Relaxed structures from a DFT study of an O vacancy near the interface of amorphous HfO2 on amorphous Al2O3

They can include metastable forms and reference structures, such as a clean host or a free molecule. Learned potentials proposed many of the starting structures, and made any amorphous part.

A reaction's end (Al52HHf40O157, charge +1), relaxed in r2SCAN:
250
Lattice="11 0 0 0 11 0 0 0 23.3476" pbc="T T T"
Al 3.327 7.155 0.012
O 0.778 4.512 0.152
Hf 0.07 6.548 0.244
Hf 1.209 9.492 0.339
Hf 4.716 2.304 0.447
O 2.438 0.159 0.54
O 9.694 3.072 0.51
O 3.778 5.45 0.525
O 7.13 7.247 0.635
Hf 8.189 1.839 0.81
Hf 4.527 9.988 0.964
Hf 8.08 8.933 1.082
O 1.762 7.594 1.168
O 10.071 8.227 1.151
O 4.435 7.825 1.325
O 8.608 10.976 1.479
O 7.497 4.966 1.583
O 1.009 1.933 1.679
Hf 5.375 5.827 1.848
O 6.327 9.82 1.795
O 4.417 1.165 2.021
O 5.082 3.766 1.964
O 10.208 5.643 2.018
Hf 0.085 3.762 2.148
O 0.91 9.836 2.362
O 7.077 1.763 2.633
O 3.465 9.935 2.658
Hf 2.36 0.716 2.757
O 1.66 4.397 3.044
Hf 2.905 8 3.066
Hf 10.678 8.311 3.146
O 8.45 9.02 3.167
Hf 8.443 5.256 3.322
O 3.919 6.285 3.33
Hf 7.39 10.88 3.355
O 9.548 3.472 3.527
O 6.609 6.456 3.495
Hf 5.284 2.632 3.664
O 1.197 7.156 3.709
O 3.474 1.826 4.146
O 9.424 6.95 4.191
O 7.089 3.973 4.343
O 1.249 0.859 4.438
O 8.953 0.553 4.495
O 4.496 4.225 4.617
Hf 2.592 5.168 4.594
Hf 7.46 7.929 4.733
O 6.358 9.753 4.734
Hf 8.379 2.508 5.045
O 3.201 8.524 4.965
O 10.774 9.147 4.974
O 6.432 1.577 5.175
Hf 10.755 0.102 5.467
O 1.885 3.525 5.576
Hf 5.708 5.551 5.63
O 7.737 6.052 5.769
O 5.743 7.581 5.857
Hf 4.63 9.28 6.018
O 4.158 0.262 6.094
Hf 2.61 1.637 6.089
O 10.045 5.078 6.131
O 1.319 6.053 6.064
Hf 10.511 7.177 6.087
O 10.275 2.079 6.189
O 8.577 8.602 6.226
O 3.805 5.856 6.486
O 1.402 0.027 6.829
O 8.092 3.17 6.911
O 4.312 2.816 7.009
Hf 0.627 4.141 7.024
Hf 5.635 1.246 7.178
O 0.904 8.205 7.325
O 9.883 10.625 7.405
O 7.709 0.822 7.524
O 6.254 5 7.519
Hf 8.4 5.104 7.483
Hf 2.55 6.947 7.643
Hf 7.902 9.834 7.576
O 5.86 10.112 7.699
O 1.585 2.439 7.843
O 9.575 6.911 7.861
O 3.684 8.687 7.853
Hf 9.41 1.799 8.077
Hf 0.618 9.943 8.337
O 10.053 3.811 8.432
O 1.475 5.364 8.439
Hf 4.851 4.039 8.613
O 3.848 0.792 8.682
O 5.977 2.37 8.926
O 4.088 5.904 9.336
O 10.974 0.829 9.376
O 8.366 9.234 9.369
Hf 4.271 9.935 9.414
O 8.334 5.472 9.545
Hf 2.188 1.664 9.612
O 3.155 3.522 9.703
O 2.092 10.344 9.742
Hf 9.399 7.334 9.847
O 10.972 8.679 9.904
O 8.84 2.187 10.008
O 2.237 7.312 10.046
O 5.77 8.43 10.054
Hf 2.164 5.23 10.31
O 5.849 10.937 10.419
Hf 9.546 4.061 10.509
O 0.748 3.809 10.56
O 5.577 3.977 10.802
Hf 5.576 1.886 10.865
Hf 4.474 7.166 10.893
O 10.469 6.042 11.004
Hf 7.238 9.601 11.069
O 3.695 1.491 11.248
Hf 10.164 0.887 11.294
Hf 1.491 8.972 11.309
O 3.623 9.005 11.258
O 8.32 7.826 11.479
O 1.256 1.474 11.601
O 8.225 0.277 11.781
O 10.141 2.746 12.141
O 8.193 4.421 12.102
Al 6.475 4.689 12.09
O 3.192 5.971 12.147
O 6.056 6.43 12.118
O 10.944 10.15 12.083
Al 0.848 3.217 12.235
Al 2.714 1.224 12.729
O 6.451 2.107 12.704
Al 10.633 6.283 12.748
O 0.933 7.541 12.833
Al 7.447 7.3 12.968
O 6.81 9.058 12.993
O 0.664 4.864 13.096
O 2.11 10.426 13.193
Al 8.111 1.324 13.339
O 2.244 2.954 13.336
H 4.411 5.566 13.544
Al 2.38 6.763 13.545
O 4.218 0.637 13.644
O 9.007 6.34 13.579
O 9.814 0.744 13.686
Al 0.32 10.665 13.858
Al 8.303 4.53 13.995
O 3.48 8.116 14.004
Al 5.618 1.501 14.178
Al 3.56 9.993 14.242
O 8.6 2.8 14.327
O 7.007 0.434 14.502
O 4.603 5.69 14.493
Al 1.577 4.097 14.673
O 6.741 7.266 14.746
Al 6.832 9.675 14.657
O 0.893 1.195 14.843
Al 10.232 2.118 14.907
O 2.073 5.843 15.046
Al 4.89 7.517 14.991
Al 5.791 4.48 15.083
O 5.152 9.443 15.233
O 10.834 9.625 15.206
O 10.868 3.809 15.309
O 5.346 2.737 15.412
O 8.232 9.154 15.604
O 8.446 5.183 15.804
O 3.08 10.791 15.769
Al 8.234 7.277 15.871
Al 2.197 1.331 16.029
O 2.431 3.175 15.972
O 10.017 7.056 16.177
O 9.702 1.198 16.327
Al 10.295 5.174 16.42
Al 9.337 10.394 16.351
Al 0.082 8.439 16.503
O 4.308 7.228 16.63
Al 2.376 6.261 16.808
O 5.936 4.86 16.878
Al 4.325 10.299 17.013
O 1.662 7.914 17.139
Al 5.581 2.347 17.194
O 0.794 5.49 17.311
O 5.371 0.662 17.395
O 7.312 2.833 17.403
Al 7.704 4.659 17.377
O 7.39 7.141 17.466
Al 8.584 1.642 17.585
O 10.367 9.672 17.631
O 8.041 10.974 17.595
O 2.535 1.527 17.731
Al 2.589 3.366 17.766
Al 5.632 7.566 17.768
O 9.636 4.389 17.934
O 3.24 5.141 17.907
O 5.516 9.281 17.946
O 2.962 10.063 18.203
O 4.462 3.128 18.402
Al 4.955 4.941 18.441
Al 6.814 10.289 18.633
Al 2.128 8.645 18.691
O 1.205 3.52 18.92
Al 0.224 5.027 18.999
O 7.673 5.132 19.104
O 5.352 6.559 19.148
O 9.198 2.048 19.156
Al 10.71 10.366 19.237
Al 2.701 0.502 19.255
Al 8.02 7.004 19.268
O 0.872 0.632 19.539
O 9.736 6.941 19.503
O 7.603 8.891 19.468
Al 8.869 3.842 19.612
O 0.71 8.991 19.687
O 1.145 6.263 19.933
O 3.098 7.913 19.929
O 6.715 0.44 20.078
Al 1.013 2.304 20.194
O 2.771 1.993 20.281
O 5.383 4.429 20.261
Al 4.002 3.208 20.394
O 9.467 10.764 20.396
Al 8.289 1.268 20.533
O 10.329 4.237 20.541
Al 0.026 7.558 20.46
O 3.807 10.646 20.529
Al 2.717 6.307 20.768
O 7.878 3.039 20.87
Al 5.754 6.095 20.971
O 7.279 7.012 20.994
O 3.005 4.531 21.116
Al 4.003 8.89 21.14
Al 7.259 8.754 21.189
Al 5.304 0.32 21.262
O 5.096 2.248 21.423
Al 6.417 3.491 21.643
O 5.676 9.395 21.564
O 4.35 6.967 21.709
O 0.503 2.409 21.909
Al 9.562 10.623 22.145
O 0.093 8.091 22.172
O 8.491 1.006 22.314
Al 10.407 3.87 22.353
O 6.425 5.105 22.396
O 1.959 6.349 22.414
O 8.402 9.306 22.435
O 9.465 5.537 22.718
O 3.13 8.965 22.772
Al 2.529 4.565 22.894
O 0.097 10.954 22.898
O 5.183 0.411 23.044
O 2.848 2.802 23.229
Al 1.371 1.551 23.285
O 6.647 2.736 23.306
Al 7.799 5.73 23.329

A reaction's end (Al52HHf40O157, charge +1), relaxed in r2SCAN:
250
Lattice="11 0 0 0 11 0 0 0 23.3476" pbc="T T T"
Al 3.321 7.158 0.016
O 0.771 4.514 0.147
Hf 0.063 6.551 0.236
Hf 1.209 9.497 0.345
Hf 4.711 2.296 0.441
O 2.434 0.162 0.542
O 9.69 3.072 0.507
O 3.767 5.452 0.531
O 7.134 7.267 0.608
Hf 8.187 1.838 0.813
Hf 4.531 9.987 0.972
Hf 8.087 8.94 1.103
O 1.759 7.598 1.167
O 10.075 8.229 1.157
O 4.436 7.825 1.326
O 8.61 10.979 1.488
O 7.491 4.98 1.568
O 1.003 1.931 1.68
Hf 5.368 5.819 1.843
O 6.329 9.824 1.808
O 4.415 1.161 2.017
O 5.079 3.76 1.957
O 10.205 5.646 2.015
Hf 0.085 3.763 2.142
O 0.905 9.841 2.367
O 7.075 1.763 2.63
O 3.459 9.933 2.656
Hf 2.353 0.713 2.76
O 1.661 4.391 3.039
Hf 2.909 7.994 3.064
Hf 10.683 8.306 3.153
O 8.454 9.023 3.182
Hf 8.443 5.258 3.304
O 3.921 6.279 3.327
Hf 7.392 10.887 3.372
O 9.55 3.475 3.523
O 6.617 6.457 3.492
Hf 5.281 2.626 3.655
O 1.203 7.151 3.706
O 3.474 1.818 4.146
O 9.423 6.943 4.198
O 7.094 3.979 4.341
O 1.249 0.854 4.449
O 8.96 0.562 4.501
O 4.499 4.215 4.611
Hf 2.591 5.162 4.594
Hf 7.46 7.923 4.742
O 6.364 9.751 4.746
Hf 8.385 2.519 5.049
O 3.2 8.533 4.958
O 10.775 9.142 4.982
O 6.44 1.57 5.16
Hf 10.754 0.094 5.48
O 1.887 3.517 5.579
Hf 5.707 5.542 5.633
O 7.728 6.058 5.798
O 5.738 7.574 5.851
Hf 4.631 9.271 6.017
O 4.163 0.255 6.09
Hf 2.609 1.628 6.092
O 10.019 5.072 6.144
O 1.298 6.037 6.055
Hf 10.501 7.168 6.098
O 10.277 2.091 6.201
O 8.578 8.594 6.241
O 3.789 5.872 6.43
O 1.405 0.016 6.837
O 8.074 3.17 6.917
O 4.321 2.812 7.01
Hf 0.602 4.121 7.013
Hf 5.643 1.239 7.157
O 0.898 8.191 7.335
O 9.887 10.616 7.412
O 7.715 0.809 7.506
O 6.236 4.998 7.534
Hf 8.383 5.104 7.508
Hf 2.55 6.923 7.635
Hf 7.911 9.823 7.594
O 5.863 10.105 7.708
O 1.57 2.427 7.84
O 9.573 6.903 7.882
O 3.688 8.673 7.85
Hf 9.401 1.798 8.084
O 10.024 3.816 8.446
O 1.435 5.358 8.426
Hf 0.632 9.929 8.351
Hf 4.852 4.011 8.632
O 3.849 0.798 8.668
O 5.988 2.334 8.92
O 4.043 5.892 9.224
O 10.953 0.811 9.382
O 8.39 9.236 9.394
Hf 4.257 9.953 9.39
Hf 2.161 1.65 9.612
O 8.322 5.494 9.594
O 3.138 3.515 9.698
O 2.099 10.356 9.73
Hf 9.465 7.329 9.861
O 0.006 8.671 9.94
O 8.819 2.179 10.008
O 2.272 7.316 10.003
O 5.789 8.38 10.088
Hf 2.107 5.187 10.297
O 5.84 10.899 10.427
O 0.734 3.724 10.542
Hf 9.525 4.038 10.538
Hf 5.573 1.852 10.838
O 5.588 3.944 10.797
Hf 4.343 7.163 10.778
O 10.556 6.014 10.994
H 6.829 6.323 11.102
Hf 7.231 9.571 11.077
O 3.689 1.47 11.221
O 3.611 9.017 11.223
Hf 10.149 0.84 11.298
Hf 1.504 8.935 11.387
O 8.365 7.811 11.485
O 1.246 1.419 11.596
O 8.176 0.306 11.785
O 6.282 6.321 11.92
O 3.256 5.901 11.997
O 10.128 2.694 12.138
O 8.182 4.377 12.129
O 10.925 10.109 12.122
Al 0.85 3.143 12.229
Al 6.421 4.385 12.286
Al 2.727 1.192 12.713
O 6.412 2.264 12.7
Al 10.801 6.253 12.754
O 1.153 7.439 12.814
Al 7.584 7.292 13.024
O 6.869 9.027 13.018
O 0.697 4.761 13.07
O 2.108 10.432 13.187
Al 8.12 1.377 13.325
O 2.243 2.877 13.343
O 9.135 6.308 13.549
O 4.244 0.632 13.623
Al 2.807 6.579 13.612
O 9.797 0.741 13.694
Al 0.313 10.672 13.88
Al 8.374 4.563 14.006
O 3.565 8.183 13.965
Al 5.585 1.577 14.188
Al 3.571 9.997 14.234
O 8.598 2.823 14.334
O 6.988 0.506 14.444
O 4.497 5.889 14.39
Al 6.843 9.757 14.642
Al 1.565 4.06 14.665
O 6.808 7.199 14.728
O 0.859 1.186 14.881
Al 10.217 2.116 14.925
Al 5.607 4.665 14.983
Al 4.933 7.545 15.005
O 2.038 5.801 15.054
O 10.812 9.625 15.213
O 5.276 2.888 15.316
O 10.849 3.812 15.31
O 5.201 9.476 15.257
O 8.212 9.185 15.601
O 3.04 10.756 15.749
O 8.441 5.198 15.795
Al 8.221 7.317 15.921
Al 2.192 1.31 16.038
O 2.414 3.157 15.976
O 9.992 7.076 16.205
O 9.65 1.201 16.328
Al 10.27 5.174 16.425
Al 9.334 10.401 16.356
Al 0.077 8.446 16.507
O 4.344 7.347 16.664
O 5.899 4.891 16.842
Al 2.307 6.247 16.798
Al 4.354 10.321 16.969
O 5.277 0.781 17.098
Al 5.521 2.456 17.084
O 1.653 7.915 17.134
Al 7.662 4.64 17.332
O 0.752 5.497 17.327
O 7.269 2.842 17.35
O 7.376 7.202 17.497
Al 8.516 1.638 17.573
O 10.359 9.683 17.637
O 8.021 10.958 17.61
O 2.497 1.526 17.743
Al 2.57 3.369 17.766
Al 5.63 7.654 17.817
O 9.613 4.369 17.923
O 3.218 5.172 17.886
O 5.558 9.385 18.013
O 2.994 10.069 18.194
O 4.434 3.163 18.38
Al 4.936 4.989 18.414
Al 2.148 8.654 18.674
Al 6.93 10.219 18.735
O 1.196 3.537 18.932
Al 0.192 5.04 19.014
O 9.146 2.049 19.136
O 7.648 5.124 19.063
O 5.35 6.59 19.164
Al 10.717 10.371 19.241
Al 2.704 0.501 19.252
Al 8.029 6.962 19.282
O 9.752 6.877 19.501
O 7.676 8.839 19.543
O 0.877 0.63 19.561
Al 8.849 3.839 19.588
O 0.711 8.983 19.666
O 1.149 6.256 19.941
O 3.093 7.919 19.932
O 6.724 0.435 20.083
Al 1.026 2.309 20.196
O 5.386 4.436 20.244
O 2.781 1.998 20.273
Al 4.01 3.217 20.371
Al 0.033 7.552 20.449
O 9.467 10.776 20.393
Al 8.288 1.284 20.542
O 10.303 4.229 20.535
O 3.804 10.646 20.538
Al 2.716 6.31 20.77
O 7.877 3.054 20.879
Al 5.734 6.085 20.977
O 7.29 6.957 21.023
O 3.015 4.534 21.117
Al 4.001 8.891 21.142
Al 5.305 0.317 21.258
Al 7.267 8.695 21.254
O 5.097 2.247 21.41
Al 6.408 3.49 21.645
O 5.686 9.377 21.55
O 4.343 6.971 21.715
O 0.503 2.414 21.907
Al 9.562 10.624 22.141
O 0.083 8.09 22.162
O 8.491 1.005 22.317
Al 10.395 3.87 22.346
O 6.384 5.095 22.417
O 1.955 6.351 22.416
O 8.414 9.305 22.454
O 9.457 5.539 22.715
O 3.13 8.968 22.777
Al 2.525 4.566 22.892
O 0.096 10.956 22.896
O 5.183 0.402 23.038
O 2.844 2.802 23.229
Al 1.367 1.553 23.284
O 6.642 2.725 23.304
Al 7.783 5.741 23.305

A reaction's end (Al52HHf40O157, charge +1), relaxed in r2SCAN:
250
Lattice="11 0 0 0 11 0 0 0 23.3476" pbc="T T T"
Al 3.32 7.161 0.017
O 0.769 4.513 0.15
Hf 0.066 6.552 0.233
Hf 4.712 2.292 0.438
Hf 1.208 9.493 0.353
O 9.686 3.077 0.511
O 3.767 5.455 0.536
O 2.434 0.16 0.554
O 7.142 7.271 0.612
Hf 8.189 1.835 0.808
Hf 4.537 9.989 0.978
Hf 8.101 8.942 1.103
O 1.767 7.594 1.163
O 10.095 8.24 1.161
O 4.439 7.83 1.327
O 8.615 10.978 1.487
O 7.49 4.987 1.577
O 0.996 1.931 1.68
Hf 5.369 5.819 1.843
O 6.336 9.822 1.812
O 5.082 3.761 1.946
O 4.427 1.16 2.017
O 10.207 5.657 2.024
Hf 0.086 3.766 2.141
O 0.933 9.816 2.382
O 7.087 1.769 2.627
O 3.483 9.942 2.677
Hf 2.354 0.714 2.76
O 1.666 4.393 3.03
Hf 2.919 8.005 3.061
Hf 10.701 8.27 3.164
O 8.46 9.017 3.184
Hf 8.444 5.261 3.314
O 3.938 6.294 3.338
Hf 7.393 10.891 3.369
O 9.554 3.484 3.534
O 6.62 6.466 3.501
Hf 5.276 2.636 3.651
O 1.231 7.117 3.689
O 3.459 1.842 4.128
O 9.435 6.941 4.216
O 7.088 3.979 4.338
O 1.24 0.854 4.437
O 8.969 0.555 4.493
O 4.488 4.234 4.586
Hf 2.567 5.193 4.585
Hf 7.471 7.931 4.744
O 6.396 9.757 4.769
Hf 8.387 2.51 5.037
O 3.194 8.5 4.972
O 10.79 9.126 4.985
O 6.443 1.565 5.137
Hf 10.759 0.086 5.476
O 1.866 3.544 5.568
Hf 5.698 5.563 5.588
O 7.736 6.047 5.782
O 5.74 7.582 5.846
O 4.142 0.246 6.045
Hf 4.617 9.278 6.021
Hf 2.607 1.649 6.079
O 1.297 6.078 6.061
O 10.275 2.087 6.194
O 10.02 5.103 6.181
Hf 10.459 7.183 6.155
O 8.601 8.562 6.267
O 3.797 5.822 6.489
O 1.408 0.029 6.831
O 4.287 2.788 6.912
O 8.093 3.178 6.904
Hf 0.618 4.153 7.024
Hf 5.63 1.227 7.13
O 0.847 8.197 7.38
O 9.894 10.623 7.414
O 7.721 0.822 7.472
O 6.242 5.013 7.489
Hf 8.35 5.097 7.5
Hf 7.906 9.839 7.578
Hf 2.546 6.959 7.65
O 5.859 10.126 7.683
O 1.569 2.456 7.843
O 3.664 8.719 7.84
O 9.507 6.857 7.968
Hf 9.402 1.798 8.073
O 1.46 5.372 8.425
Hf 0.662 9.972 8.362
O 10.021 3.851 8.461
Hf 4.792 4.043 8.5
O 3.812 0.805 8.627
O 5.932 2.352 8.826
O 4.07 5.945 9.252
O 10.976 0.828 9.377
O 8.384 9.293 9.383
Hf 4.272 9.977 9.41
Hf 2.203 1.683 9.609
O 3.178 3.543 9.68
O 8.137 5.421 9.682
O 2.12 10.366 9.77
Hf 9.492 7.44 9.899
O 8.831 2.187 9.994
O 2.235 7.35 9.982
O 5.776 8.488 9.995
O 10.995 8.731 9.962
Hf 2.181 5.255 10.298
O 5.846 0.019 10.407
Hf 9.652 4 10.536
O 5.7 4.081 10.518
O 0.801 3.775 10.556
Hf 5.611 2.001 10.834
Hf 4.489 7.173 10.841
Al 6.969 5.122 11.043
O 10.497 6.037 10.987
Hf 7.203 9.642 11.062
O 3.739 1.561 11.24
Hf 10.185 0.821 11.302
O 3.658 9.005 11.251
Hf 1.551 8.932 11.401
O 8.385 7.903 11.498
O 1.289 1.442 11.593
O 8.237 0.28 11.767
O 6.215 6.484 11.892
O 3.232 5.949 11.996
O 10.173 2.705 12.097
O 8.206 4.413 12.055
O 10.965 10.118 12.126
Al 0.894 3.164 12.233
Al 2.762 1.214 12.715
O 6.451 2.111 12.676
Al 10.754 6.264 12.756
O 1.119 7.44 12.821
Al 7.472 7.333 12.957
O 6.796 9.085 12.989
O 0.658 4.771 13.084
O 2.128 10.438 13.184
Al 8.101 1.361 13.304
O 2.259 2.904 13.361
O 9.063 6.314 13.521
Al 2.767 6.587 13.614
O 4.234 0.639 13.658
O 9.815 0.764 13.664
Al 8.347 4.565 13.923
Al 0.329 10.683 13.88
H 6.665 4.655 14.028
O 3.545 8.176 13.979
Al 5.614 1.558 14.165
Al 3.571 10 14.248
O 8.604 2.841 14.272
O 4.459 5.861 14.418
O 7.016 0.494 14.499
Al 6.828 9.742 14.647
Al 1.551 4.064 14.681
O 6.77 7.238 14.703
O 0.862 1.196 14.881
Al 10.206 2.124 14.908
Al 4.916 7.536 15.001
Al 5.448 4.648 15.137
O 2.011 5.806 15.063
O 10.81 9.633 15.203
O 5.279 2.867 15.32
O 10.849 3.8 15.327
O 5.181 9.479 15.271
O 8.21 9.168 15.589
O 8.427 5.198 15.772
O 3.026 10.751 15.765
Al 8.213 7.289 15.874
Al 2.192 1.312 16.04
O 2.428 3.168 15.985
O 9.992 7.07 16.175
O 9.626 1.201 16.301
Al 9.318 10.397 16.34
Al 10.253 5.173 16.413
Al 0.067 8.446 16.492
O 4.34 7.334 16.665
Al 2.285 6.244 16.809
O 5.875 4.891 16.883
Al 4.345 10.301 16.974
Al 5.516 2.426 17.109
O 1.639 7.913 17.136
O 5.266 0.76 17.154
O 7.258 2.843 17.343
Al 7.667 4.647 17.325
O 0.732 5.494 17.333
O 7.377 7.176 17.475
Al 8.507 1.635 17.559
O 10.348 9.683 17.624
O 8.013 10.955 17.604
O 2.486 1.528 17.747
Al 2.557 3.368 17.778
Al 5.634 7.637 17.809
O 9.589 4.367 17.913
O 3.208 5.171 17.897
O 5.552 9.364 18.015
O 2.985 10.062 18.203
O 4.427 3.159 18.394
Al 4.922 4.984 18.453
Al 2.135 8.649 18.676
Al 6.919 10.214 18.724
O 1.179 3.536 18.937
Al 0.171 5.043 19.017
O 9.136 2.043 19.125
O 7.632 5.117 19.065
O 5.349 6.593 19.173
Al 10.706 10.368 19.228
Al 2.697 0.497 19.253
Al 8.025 6.954 19.272
O 9.75 6.856 19.49
O 7.677 8.832 19.53
O 0.868 0.624 19.561
Al 8.834 3.831 19.582
O 0.693 8.977 19.661
O 1.14 6.248 19.947
O 3.08 7.916 19.939
O 6.72 0.426 20.081
Al 1.014 2.304 20.196
O 2.769 1.993 20.278
O 5.372 4.438 20.26
Al 3.997 3.209 20.384
Al 0.022 7.546 20.445
O 9.461 10.772 20.387
Al 8.282 1.277 20.533
O 10.285 4.222 20.535
O 3.799 10.645 20.541
Al 2.707 6.307 20.774
O 7.86 3.043 20.868
Al 5.736 6.091 20.985
O 7.294 6.957 21.021
O 3.005 4.53 21.123
Al 3.997 8.89 21.142
Al 7.271 8.697 21.244
Al 5.304 0.309 21.256
O 5.091 2.243 21.415
O 5.686 9.372 21.542
Al 6.404 3.49 21.647
O 4.34 6.97 21.719
O 0.497 2.413 21.91
Al 9.566 10.624 22.134
O 0.075 8.082 22.157
O 8.496 1.006 22.311
Al 10.39 3.87 22.346
O 6.388 5.096 22.421
O 1.954 6.348 22.419
O 8.416 9.306 22.45
O 9.458 5.538 22.72
O 3.129 8.971 22.78
Al 2.523 4.565 22.899
O 0.098 10.952 22.897
O 5.188 0.397 23.038
O 2.843 2.8 23.234
Al 1.364 1.551 23.286
O 6.643 2.724 23.302
Al 7.786 5.743 23.311
